Relaxed structures from a DFT study of interstitial N in a stack of amorphous HfO2 between Ru(0001) electrodes

They can include metastable forms and reference structures, such as a clean host or a free molecule. Learned potentials proposed many of the starting structures, and made any amorphous part.

A periodic cell (Hf43NO86Ru75), relaxed in r2SCAN:
205
Lattice="9.7515 0 0 0.3751 9.7442 0 0.8912 0.2495 27.3937" pbc="T T T"
Ru 9.439 0.356 0.019
Ru 2.283 0.992 0.027
Ru 7.554 2.321 0.028
Ru 5.734 4.202 0.006
Ru 9.053 7.426 0.01
Ru 0.386 2.865 0.105
Ru 8.288 4.836 0.052
Ru 3.81 0.52 2.029
Ru 6.424 1.171 2.018
Ru 4.551 3.136 2.011
Ru 2.677 5.11 1.976
Ru 5.299 5.761 1.996
Ru 7.918 6.38 2.035
Ru 0.804 7.021 2.012
Ru 3.441 7.683 1.983
Ru 6.065 8.337 1.984
Ru 8.667 8.974 2.045
Ru 1.556 9.624 2.04
Ru 9.055 1.817 2.106
Ru 1.923 2.478 2.127
Ru 7.183 3.773 2.12
Ru 9.81 4.443 2.107
Ru 5.665 4.258 4.148
Ru 3.805 6.184 4.134
Ru 9.414 0.305 4.214
Ru 2.313 0.958 4.175
Ru 4.938 1.612 4.155
Ru 7.556 2.24 4.181
Ru 0.424 2.913 4.206
Ru 3.051 3.611 4.154
Ru 8.309 4.884 4.199
Ru 1.202 5.538 4.186
Ru 6.421 6.832 4.178
Ru 9.067 7.479 4.196
Ru 1.936 8.116 4.191
Ru 4.565 8.772 4.181
Ru 7.17 9.415 4.198
Ru 4.561 3.14 6.202
Ru 1.923 2.481 6.301
Ru 7.143 3.768 6.296
Ru 9.812 4.439 6.32
Ru 2.687 5.126 6.316
Ru 7.939 6.372 6.319
Ru 3.43 7.696 6.327
Ru 1.53 9.63 6.335
Ru 3.795 0.535 6.352
Ru 6.417 1.201 6.366
Ru 9.056 1.827 6.365
Ru 5.307 5.745 6.357
Ru 0.802 7.045 6.365
Ru 6.03 8.352 6.358
Ru 8.657 8.988 6.383
Ru 3.035 3.625 8.273
Ru 8.29 4.825 8.324
Ru 2.261 0.951 8.409
Ru 4.908 1.636 8.415
Ru 7.576 2.284 8.377
Ru 0.505 2.911 8.379
Ru 5.733 4.314 8.414
Ru 6.493 6.837 8.412
Ru 9.034 7.417 8.399
Ru 1.95 8.152 8.381
Ru 4.504 8.819 8.434
Ru 9.398 0.256 8.483
Ru 1.21 5.521 8.454
Ru 3.803 6.208 8.46
Ru 7.082 9.514 8.454
N 4.518 3.265 9.476
O 1.696 2.06 10.148
O 8.82 3.436 10.266
O 7.684 7.047 10.325
O 6.521 0.237 10.556
O 1.308 5.244 10.618
O 3.753 5.879 10.734
O 9.243 0.155 10.795
Hf 2.163 7.235 10.949
Hf 8.957 5.446 10.972
Hf 5.725 6.225 11.105
Hf 4.551 0.167 11.232
Hf 2.866 3.705 11.151
Hf 9.757 2.016 11.3
O 7.053 4.858 11.639
Hf 8.166 8.697 11.55
O 4.05 2.039 11.748
O 9.947 7.314 11.662
O 3.07 8.97 11.7
O 5.879 8.106 11.851
O 1.297 3.18 12.326
O 3.592 4.213 12.933
O 9.239 4.889 12.955
O 2.294 6.952 13.132
O 5.395 6.026 13.183
O 8.013 7.068 13.186
O 9.211 1.749 13.337
O 4.554 0.205 13.416
O 7.658 9.494 13.387
O 6.28 3.062 13.741
Hf 7.264 4.762 13.737
Hf 4.417 2.416 13.795
Hf 10.065 6.629 13.762
Hf 2.882 9.233 13.799
O 2.295 1.502 13.941
Hf 6.219 7.934 13.935
Hf 3.618 5.81 14.323
Hf 0.88 2.912 14.358
O 10.487 8.73 14.385
O 1.524 4.974 14.594
O 4.28 7.857 14.651
Hf 8.43 0.581 14.829
O 6.775 6.129 15.21
O 8.665 3.886 15.264
O 4.252 4.175 15.314
O 4.397 1.576 15.74
O 9.583 6.589 15.8
O 6.476 8.651 15.885
O 2.717 9.425 15.889
O 9.908 1.53 15.986
O 7.318 1.528 16.207
O 2.601 6.732 16.189
O 1.949 3.105 16.286
Hf 1.148 8.318 16.538
O 8.884 8.914 16.475
Hf 4.687 9.429 16.491
Hf 1.345 5.097 16.675
Hf 7.643 7.057 16.744
Hf 4.039 3.142 17
Hf 7.97 3.359 17.054
O 5.955 3.563 17.708
O 5.326 6.504 17.675
Hf 1.005 1.916 17.848
Hf 7.48 0.261 17.945
O 9.935 3.918 17.945
O 3.088 4.769 17.862
O 7.871 5.352 17.863
O 5.518 0.646 17.998
O 1.008 6.656 18.085
O 3.894 8.763 18.179
O 1.079 9.599 18.182
O 3.023 1.788 18.287
Hf 3.354 6.795 18.375
O 8.515 1.951 18.487
O 7.509 8.089 18.512
Hf 6.03 5.198 18.984
Hf 4.343 0.766 19.661
Hf 9.602 5.502 19.699
O 2.442 7.561 20.048
O 4.317 6.036 20.051
O 8.636 9.744 20.067
O 7.357 6.136 20.231
Hf 1.036 8.997 20.213
O 1.558 4.816 20.307
O 10.418 1.57 20.397
O 8.477 3.935 20.375
O 5.557 8.743 20.413
O 9.526 7.42 20.46
O 6.16 1.439 20.638
O 5.643 4.062 20.652
Hf 7.479 8.103 20.696
Hf 8.341 1.991 20.809
O 3.213 9.721 20.798
O 3.613 2.465 20.879
Hf 3.231 4.552 21.288
Hf 4.03 7.767 21.382
Hf 7.036 5.026 21.98
Hf 2.015 1.442 22.059
Hf 5.33 2.425 22.223
O 5.905 6.847 22.181
O 1.236 9.286 22.223
O 2.959 6.232 22.424
O 7.316 3.028 22.462
O 8.891 5.661 22.486
O 8.882 1.285 22.747
O 2.022 3.445 22.696
O 7.718 8.588 22.74
O 4.774 4.25 22.923
O 3.978 1.159 22.997
O 4.082 8.34 23.363
Hf 9.436 9.113 23.577
O 1.714 1.283 24.15
O 6.954 5.343 24.098
O 10.375 7.401 24.072
Hf 6.183 7.473 24.122
Hf 2.646 6.901 24.293
Hf 7.991 2.229 24.365
O 5.986 2.364 24.439
Hf 9.128 5.792 24.427
O 9.36 3.678 24.477
Hf 3.537 0.24 24.74
Hf 1.645 3.256 24.7
Hf 5.333 4.3 24.937
O 4.597 6.31 25.037
O 1.594 5.337 25.064
O 8.462 0.427 25.19
O 7.94 7.381 25.179
O 5.686 9.109 25.239
O 3.552 3.498 25.305
O 2.604 8.598 25.378
Ru 5.848 1.902 27.345
Ru 1.991 5.705 27.312
Ru 4.693 6.383 27.267
Ru 7.407 7.055 27.273
Ru 5.485 9.042 27.313
Ru 8.131 9.722 27.312
Ru 3.862 3.762 27.378
Ru 2.802 8.4 27.381

A periodic cell (Hf43NO86Ru75), relaxed in r2SCAN:
205
Lattice="9.7515 0 0 0.3751 9.7442 0 0.8912 0.2495 27.3937" pbc="T T T"
Ru 9.473 0.307 0.015
Ru 2.32 0.943 0.03
Ru 7.573 2.265 0.02
Ru 8.314 4.785 0.041
Ru 9.082 7.374 0.002
Ru 0.411 2.811 0.1
Ru 3.841 0.475 2.02
Ru 6.453 1.133 2.017
Ru 4.585 3.086 2.013
Ru 2.709 5.058 1.968
Ru 5.323 5.705 1.985
Ru 7.945 6.324 2.025
Ru 0.827 6.96 2.01
Ru 3.474 7.622 1.986
Ru 6.095 8.276 1.976
Ru 8.702 8.917 2.032
Ru 1.586 9.581 2.042
Ru 9.082 1.766 2.107
Ru 1.953 2.426 2.124
Ru 7.214 3.712 2.11
Ru 9.844 4.39 2.097
Ru 3.085 3.56 4.144
Ru 1.964 8.055 4.146
Ru 7.21 9.349 4.144
Ru 9.455 0.245 4.2
Ru 2.346 0.896 4.178
Ru 4.967 1.557 4.16
Ru 7.582 2.188 4.194
Ru 0.456 2.86 4.204
Ru 5.699 4.199 4.153
Ru 8.344 4.828 4.188
Ru 1.239 5.479 4.182
Ru 3.838 6.117 4.169
Ru 6.452 6.774 4.176
Ru 9.094 7.417 4.185
Ru 4.602 8.704 4.157
Ru 3.823 0.459 6.263
Ru 6.47 1.124 6.336
Ru 9.086 1.765 6.338
Ru 1.969 2.422 6.297
Ru 4.584 3.088 6.282
Ru 7.186 3.716 6.284
Ru 9.836 4.382 6.318
Ru 2.718 5.042 6.32
Ru 5.339 5.687 6.35
Ru 7.967 6.303 6.323
Ru 0.828 6.974 6.346
Ru 3.461 7.63 6.334
Ru 6.073 8.283 6.348
Ru 1.574 9.57 6.336
Ru 8.703 8.919 6.357
Ru 3.122 3.549 8.291
Ru 2.24 0.949 8.421
Ru 5.033 1.672 8.358
Ru 7.523 2.25 8.363
Ru 0.549 2.861 8.351
Ru 5.687 4.136 8.358
Ru 8.343 4.725 8.352
Ru 1.218 5.459 8.445
Ru 6.519 6.794 8.43
Ru 9.073 7.369 8.389
Ru 1.924 8.046 8.36
Ru 4.604 8.591 8.416
Ru 7.182 9.412 8.404
Ru 9.459 0.189 8.485
Ru 3.831 6.108 8.504
N 3.856 0.478 9.387
O 1.619 2.174 10.142
O 8.75 3.508 10.266
O 7.648 7.078 10.332
O 6.51 0.223 10.508
O 1.262 5.285 10.624
O 9.236 0.189 10.824
O 3.714 5.887 10.801
Hf 8.909 5.495 10.983
Hf 2.135 7.27 10.966
Hf 5.682 6.288 11.123
Hf 2.776 3.782 11.167
Hf 9.68 2.076 11.294
Hf 4.585 0.256 11.355
O 6.996 4.904 11.642
Hf 8.147 8.726 11.559
O 4.112 2.216 11.688
O 9.92 7.352 11.669
O 3.087 8.991 11.716
O 5.867 8.148 11.899
O 1.226 3.229 12.326
O 3.483 4.277 12.978
O 9.193 4.924 12.965
O 5.356 6.055 13.206
O 2.243 7.008 13.157
O 7.99 7.1 13.181
O 9.148 1.806 13.342
O 7.614 9.531 13.394
O 4.482 0.33 13.463
Hf 7.221 4.799 13.743
Hf 4.353 2.516 13.808
O 6.231 3.11 13.753
Hf 10.024 6.667 13.779
Hf 2.825 9.291 13.802
O 2.233 1.562 13.924
Hf 6.209 7.943 13.971
Hf 3.572 5.872 14.344
Hf 0.821 2.971 14.367
O 10.439 8.782 14.395
O 1.47 5.025 14.615
O 4.25 7.925 14.639
Hf 8.392 0.622 14.836
O 6.757 6.187 15.211
O 8.619 3.932 15.274
O 4.227 4.244 15.334
O 4.352 1.65 15.749
O 9.55 6.638 15.817
O 6.445 8.692 15.902
O 2.678 9.478 15.889
O 9.866 1.586 15.989
O 7.283 1.565 16.217
O 2.576 6.779 16.196
O 1.918 3.151 16.289
O 8.854 8.958 16.493
Hf 4.655 9.497 16.475
Hf 1.116 8.359 16.55
Hf 1.311 5.142 16.694
Hf 7.612 7.095 16.773
Hf 4.011 3.196 17.017
Hf 7.946 3.388 17.065
O 5.932 3.594 17.719
O 5.319 6.532 17.677
Hf 0.984 1.954 17.851
O 3.053 4.816 17.87
O 7.847 5.38 17.862
Hf 7.449 0.299 17.959
O 5.49 0.688 17.993
O 9.912 3.954 17.961
O 0.98 6.699 18.098
O 3.879 8.804 18.163
O 1.067 9.637 18.186
O 3 1.829 18.293
Hf 3.349 6.836 18.372
O 8.501 1.978 18.494
O 7.481 8.126 18.529
Hf 6.018 5.226 18.994
Hf 4.326 0.789 19.661
Hf 9.6 5.524 19.732
O 4.307 6.061 20.049
O 2.435 7.582 20.046
O 8.629 9.765 20.074
O 7.353 6.157 20.233
Hf 1.027 9.021 20.215
O 1.553 4.83 20.323
O 10.409 1.592 20.405
O 8.458 3.954 20.378
O 5.543 8.765 20.417
O 9.515 7.447 20.477
O 6.155 1.457 20.63
O 5.626 4.083 20.655
Hf 7.466 8.123 20.706
Hf 8.337 2.006 20.817
O 3.2 9.738 20.793
O 3.61 2.475 20.882
Hf 3.237 4.563 21.296
Hf 4.022 7.783 21.385
Hf 7.037 5.031 21.975
Hf 2.013 1.454 22.065
Hf 5.33 2.429 22.227
O 5.904 6.856 22.176
O 1.238 9.297 22.223
O 2.961 6.243 22.425
O 7.314 3.034 22.462
O 8.898 5.666 22.469
O 2.026 3.451 22.701
O 7.709 8.597 22.748
O 8.877 1.286 22.751
O 4.771 4.251 22.926
O 3.98 1.156 22.992
O 4.085 8.341 23.367
Hf 9.439 9.11 23.575
O 6.962 5.34 24.088
O 10.384 7.399 24.064
Hf 6.191 7.47 24.119
O 1.722 1.284 24.153
Hf 2.655 6.901 24.3
Hf 7.995 2.227 24.373
O 5.99 2.357 24.433
Hf 9.137 5.789 24.415
O 9.366 3.68 24.466
Hf 3.546 0.239 24.74
Hf 1.649 3.255 24.711
Hf 5.34 4.295 24.939
O 4.606 6.302 25.036
O 1.603 5.334 25.062
O 8.472 0.419 25.188
O 7.951 7.372 25.172
O 5.692 9.097 25.244
O 3.563 3.487 25.295
O 2.61 8.597 25.38
Ru 5.87 1.857 27.341
Ru 2.018 5.655 27.303
Ru 4.715 6.343 27.267
Ru 7.435 7.01 27.267
Ru 5.507 9 27.316
Ru 8.162 9.675 27.303
Ru 3.888 3.716 27.368
Ru 6.657 4.403 27.387
Ru 2.827 8.356 27.381

A periodic cell (Hf43NO86Ru75), relaxed in r2SCAN:
205
Lattice="9.7515 0 0 0.3751 9.7442 0 0.8912 0.2495 27.3937" pbc="T T T"
Ru 9.507 0.37 0.014
Ru 2.342 1.009 0.015
Ru 7.611 2.332 0.013
Ru 8.345 4.853 0.041
Ru 9.117 7.444 0.004
Ru 0.44 2.872 0.101
Ru 3.878 0.544 2.014
Ru 6.482 1.196 2.002
Ru 4.615 3.148 2.005
Ru 2.746 5.117 1.969
Ru 5.358 5.77 1.978
Ru 7.983 6.393 2.022
Ru 0.862 7.035 2.015
Ru 3.506 7.693 1.972
Ru 6.13 8.352 1.97
Ru 8.732 8.99 2.035
Ru 1.622 9.645 2.036
Ru 9.113 1.83 2.103
Ru 1.989 2.496 2.123
Ru 7.249 3.784 2.104
Ru 9.872 4.454 2.096
Ru 5.728 4.272 4.145
Ru 3.872 6.196 4.139
Ru 6.492 6.841 4.142
Ru 4.636 8.784 4.149
Ru 9.487 0.315 4.207
Ru 2.379 0.979 4.164
Ru 5.006 1.625 4.159
Ru 7.617 2.258 4.191
Ru 0.49 2.928 4.198
Ru 3.12 3.632 4.159
Ru 8.378 4.9 4.183
Ru 1.271 5.548 4.159
Ru 9.129 7.49 4.184
Ru 2.001 8.135 4.162
Ru 7.238 9.428 4.176
Ru 3.502 7.705 6.247
Ru 3.874 0.545 6.321
Ru 6.498 1.201 6.338
Ru 9.119 1.842 6.345
Ru 2.002 2.514 6.29
Ru 4.624 3.164 6.253
Ru 7.222 3.789 6.271
Ru 9.87 4.447 6.303
Ru 2.758 5.129 6.318
Ru 5.363 5.768 6.345
Ru 8.006 6.383 6.316
Ru 6.111 8.358 6.342
Ru 1.606 9.65 6.339
Ru 0.872 7.055 6.351
Ru 8.726 8.999 6.366
Ru 3.187 3.614 8.284
Ru 5.729 4.254 8.343
Ru 8.364 4.828 8.321
Ru 2.345 1.057 8.392
Ru 4.999 1.704 8.351
Ru 7.577 2.321 8.371
Ru 0.577 2.915 8.361
Ru 1.217 5.492 8.444
Ru 6.583 6.829 8.406
Ru 9.146 7.421 8.372
Ru 1.938 8.172 8.366
Ru 4.637 8.873 8.402
Ru 7.154 9.501 8.435
Ru 9.471 0.26 8.477
Ru 3.898 6.115 8.531
N 3.494 7.831 9.536
O 1.602 2.06 10.155
O 8.745 3.464 10.239
O 7.559 7.027 10.37
O 6.402 0.186 10.549
O 1.23 5.237 10.616
O 9.15 0.154 10.793
O 3.716 5.655 10.893
Hf 8.878 5.466 10.988
Hf 2.158 7.148 11.044
Hf 5.656 6.174 11.148
Hf 2.755 3.68 11.162
Hf 4.431 0.147 11.275
Hf 9.648 2.019 11.281
Hf 8.082 8.69 11.545
O 4.08 2.108 11.612
O 6.985 4.813 11.653
O 9.876 7.315 11.666
O 2.909 9.048 11.778
O 5.733 8.07 11.885
O 1.186 3.174 12.319
O 3.447 4.135 13.014
O 9.174 4.877 12.97
O 2.224 6.901 13.136
O 5.331 5.964 13.219
O 7.932 7.032 13.159
O 9.133 1.741 13.339
O 4.475 0.265 13.375
O 7.588 9.458 13.402
O 6.223 3.035 13.749
Hf 4.356 2.41 13.784
Hf 7.202 4.734 13.756
Hf 9.986 6.619 13.774
Hf 2.776 9.259 13.827
O 2.234 1.522 13.941
Hf 6.161 7.893 13.953
Hf 3.554 5.784 14.349
Hf 0.807 2.92 14.359
O 10.436 8.717 14.395
O 1.444 4.973 14.621
O 4.206 7.877 14.62
Hf 8.356 0.582 14.836
O 6.73 6.135 15.211
O 8.593 3.877 15.272
O 4.238 4.19 15.348
O 4.339 1.572 15.731
O 9.52 6.588 15.817
O 6.404 8.639 15.889
O 2.647 9.433 15.927
O 9.844 1.536 15.981
O 7.258 1.523 16.22
O 2.559 6.723 16.193
O 1.904 3.097 16.288
O 8.823 8.913 16.482
Hf 4.627 9.432 16.502
Hf 1.085 8.302 16.559
Hf 1.301 5.087 16.697
Hf 7.577 7.051 16.766
Hf 3.998 3.131 17.009
Hf 7.926 3.349 17.07
O 5.913 3.544 17.727
O 5.297 6.494 17.675
Hf 0.963 1.902 17.843
O 3.047 4.758 17.872
O 7.824 5.339 17.861
Hf 7.433 0.258 17.961
O 5.469 0.644 17.998
O 9.894 3.907 17.958
O 0.972 6.651 18.097
O 3.858 8.75 18.192
O 1.025 9.589 18.191
O 2.979 1.771 18.289
Hf 3.318 6.786 18.383
O 8.482 1.937 18.493
O 7.46 8.087 18.525
Hf 5.993 5.185 18.99
Hf 4.308 0.761 19.671
Hf 9.577 5.489 19.735
O 4.29 6.032 20.052
O 2.409 7.548 20.058
O 8.603 9.733 20.076
O 7.328 6.121 20.229
Hf 1.003 8.989 20.225
O 1.536 4.805 20.321
O 10.388 1.562 20.405
O 8.438 3.919 20.375
O 5.526 8.743 20.421
O 9.492 7.415 20.468
O 6.135 1.435 20.636
O 5.607 4.053 20.658
Hf 7.443 8.088 20.704
Hf 8.317 1.974 20.819
O 3.181 9.711 20.803
O 3.591 2.452 20.881
Hf 3.217 4.539 21.298
Hf 4.004 7.76 21.386
Hf 7.013 5.01 21.977
Hf 1.991 1.431 22.068
Hf 5.314 2.413 22.228
O 5.893 6.842 22.175
O 1.21 9.28 22.229
O 2.955 6.218 22.432
O 7.297 3.014 22.467
O 8.883 5.643 22.456
O 2.015 3.434 22.701
O 7.689 8.589 22.736
O 8.859 1.265 22.756
O 4.775 4.243 22.928
O 3.963 1.149 22.997
O 4.067 8.334 23.362
Hf 9.41 9.089 23.587
O 10.386 7.386 24.043
O 6.961 5.34 24.091
Hf 6.191 7.473 24.114
O 1.708 1.275 24.158
Hf 2.651 6.893 24.303
Hf 7.986 2.22 24.373
Hf 9.137 5.781 24.4
O 5.981 2.355 24.456
O 9.361 3.668 24.462
Hf 3.536 0.232 24.743
Hf 1.643 3.247 24.713
Hf 5.341 4.298 24.941
O 4.611 6.311 25.037
O 1.59 5.329 25.058
O 7.969 7.393 25.135
O 8.454 0.416 25.193
O 5.693 9.108 25.226
O 3.555 3.51 25.302
O 2.6 8.593 25.386
Ru 5.905 1.922 27.314
Ru 2.043 5.714 27.304
Ru 4.744 6.4 27.263
Ru 7.467 7.07 27.251
Ru 5.541 9.055 27.305
Ru 8.192 9.738 27.3
Ru 3.913 3.778 27.367
Ru 6.691 4.472 27.381
Ru 2.854 8.411 27.384

A periodic cell (Hf43NO86Ru75), relaxed in r2SCAN:
205
Lattice="9.7515 0 0 0.3751 9.7442 0 0.8912 0.2495 27.3937" pbc="T T T"
Ru 9.573 0.268 0.019
Ru 2.418 0.909 0.036
Ru 7.674 2.224 0.018
Ru 8.408 4.746 0.025
Ru 9.181 7.343 0.004
Ru 0.502 2.768 0.105
Ru 3.94 0.433 2.024
Ru 6.548 1.089 2.003
Ru 4.682 3.044 2.007
Ru 2.813 5.011 1.976
Ru 5.421 5.659 1.97
Ru 8.046 6.284 2.01
Ru 0.932 6.929 2.019
Ru 3.571 7.586 1.989
Ru 6.192 8.235 1.965
Ru 8.799 8.877 2.031
Ru 1.691 9.538 2.048
Ru 9.181 1.727 2.113
Ru 2.06 2.384 2.13
Ru 7.315 3.679 2.088
Ru 9.942 4.347 2.091
Ru 5.076 1.52 4.149
Ru 5.803 4.151 4.145
Ru 3.942 6.062 4.146
Ru 6.559 6.717 4.141
Ru 9.557 0.205 4.189
Ru 2.456 0.858 4.196
Ru 7.684 2.154 4.186
Ru 0.565 2.82 4.195
Ru 3.2 3.509 4.166
Ru 8.45 4.783 4.184
Ru 1.343 5.432 4.173
Ru 9.2 7.369 4.177
Ru 2.068 8.014 4.182
Ru 4.707 8.667 4.156
Ru 7.313 9.312 4.152
Ru 3.944 0.436 6.307
Ru 6.568 1.075 6.311
Ru 9.199 1.715 6.331
Ru 2.083 2.376 6.274
Ru 4.698 3.022 6.299
Ru 7.298 3.677 6.28
Ru 9.952 4.334 6.32
Ru 2.824 4.984 6.341
Ru 5.441 5.632 6.341
Ru 8.073 6.255 6.32
Ru 0.925 6.922 6.334
Ru 3.578 7.552 6.271
Ru 6.218 8.207 6.273
Ru 8.807 8.873 6.342
Ru 1.668 9.545 6.343
Ru 7.652 2.191 8.329
Ru 0.671 2.776 8.32
Ru 3.25 3.449 8.319
Ru 4.644 8.62 8.302
Ru 5.129 1.58 8.376
Ru 5.799 4.107 8.353
Ru 8.454 4.644 8.379
Ru 1.298 5.412 8.442
Ru 6.616 6.734 8.394
Ru 9.204 7.331 8.36
Ru 2.109 8.06 8.359
Ru 7.225 9.351 8.367
Ru 9.467 0.172 8.461
Ru 3.923 6.002 8.485
Ru 2.482 0.836 8.559
N 3.358 8.912 9.764
O 1.555 2.172 10.152
O 8.696 3.586 10.328
O 6.158 0.287 10.403
O 7.452 7.113 10.369
O 1.164 5.394 10.611
O 3.615 6.023 10.736
O 8.976 0.285 10.756
Hf 8.793 5.581 11.003
Hf 2.023 7.446 11.041
Hf 2.645 3.89 11.138
Hf 5.575 6.331 11.14
Hf 4.181 0.246 11.233
Hf 9.615 2.114 11.289
Hf 7.908 8.834 11.499
O 3.926 2.234 11.596
O 9.768 7.467 11.649
O 6.885 4.936 11.655
O 5.618 8.229 11.873
O 2.525 9.243 12.002
O 1.127 3.31 12.329
O 3.444 4.336 12.91
O 9.096 5.007 12.988
O 2.118 6.888 13.07
O 7.835 7.171 13.132
O 5.241 6.131 13.209
O 4.335 0.406 13.338
O 9.091 1.825 13.338
O 7.491 9.601 13.374
Hf 4.272 2.556 13.728
O 6.15 3.157 13.737
Hf 7.113 4.859 13.744
Hf 9.917 6.752 13.774
O 2.19 1.765 14.026
Hf 6.067 8.025 13.952
Hf 2.716 9.527 13.958
Hf 3.463 5.925 14.328
Hf 0.683 3.087 14.37
O 10.38 8.817 14.445
O 1.373 5.082 14.646
O 4.11 8.028 14.64
Hf 8.294 0.663 14.835
O 6.643 6.252 15.191
O 8.511 3.973 15.26
O 4.114 4.271 15.29
O 4.297 1.649 15.707
O 9.452 6.676 15.828
O 6.34 8.74 15.887
O 9.751 1.67 15.99
O 2.557 9.577 16.043
O 7.197 1.594 16.223
O 2.499 6.832 16.208
O 1.834 3.196 16.314
O 8.759 9.002 16.487
Hf 4.583 9.538 16.543
Hf 1.009 8.374 16.596
Hf 1.256 5.179 16.727
Hf 7.499 7.124 16.766
Hf 3.937 3.21 16.969
Hf 7.883 3.411 17.064
O 5.853 3.612 17.694
O 5.265 6.586 17.668
Hf 0.92 1.979 17.834
O 7.747 5.397 17.817
O 3.022 4.854 17.863
Hf 7.4 0.328 17.978
O 5.438 0.72 18.007
O 9.847 3.992 17.984
O 0.928 6.727 18.129
O 3.837 8.837 18.242
O 10.707 9.664 18.219
O 2.95 1.849 18.28
Hf 3.283 6.871 18.391
O 8.451 2.003 18.503
O 7.42 8.156 18.532
Hf 5.949 5.245 18.965
Hf 4.271 0.811 19.675
Hf 9.579 5.524 19.812
O 4.267 6.097 20.043
O 2.374 7.591 20.079
O 8.577 9.778 20.088
O 7.295 6.165 20.208
Hf 10.725 9.042 20.244
O 1.542 4.825 20.346
O 10.363 1.612 20.448
O 8.386 3.963 20.364
O 9.464 7.467 20.498
O 5.502 8.801 20.45
O 6.119 1.48 20.629
O 5.55 4.105 20.642
Hf 7.416 8.125 20.706
Hf 8.3 2.011 20.823
O 3.151 9.749 20.81
O 3.58 2.47 20.902
Hf 3.248 4.564 21.301
Hf 3.982 7.8 21.393
Hf 6.985 5.027 21.945
Hf 1.986 1.462 22.089
Hf 5.311 2.416 22.244
O 5.88 6.864 22.171
O 1.199 9.313 22.249
O 8.892 5.638 22.391
O 2.968 6.232 22.436
O 7.295 3.042 22.457
O 2.039 3.458 22.725
O 8.811 1.252 22.762
O 7.68 8.588 22.751
O 4.793 4.255 22.93
O 3.968 1.149 23.009
O 4.057 8.34 23.378
Hf 9.407 9.081 23.601
O 10.405 7.367 24.001
O 6.984 5.346 24.062
Hf 6.214 7.473 24.11
O 1.717 1.283 24.174
Hf 9.151 5.77 24.34
Hf 2.668 6.889 24.312
Hf 7.998 2.224 24.37
O 5.997 2.348 24.438
O 9.38 3.672 24.445
Hf 1.668 3.253 24.739
Hf 3.914 9.966 24.752
Hf 5.369 4.298 24.942
O 4.633 6.296 25.035
O 1.611 5.328 25.075
O 8.006 7.377 25.117
O 8.474 0.421 25.206
O 5.706 9.093 25.228
O 3.595 3.485 25.296
O 2.591 8.583 25.403
Ru 7.53 6.976 27.239
Ru 5.958 1.824 27.322
Ru 2.108 5.627 27.31
Ru 4.8 6.311 27.263
Ru 5.59 8.964 27.305
Ru 8.253 9.636 27.303
Ru 3.97 3.681 27.366
Ru 6.748 4.363 27.37
Ru 2.918 8.32 27.391
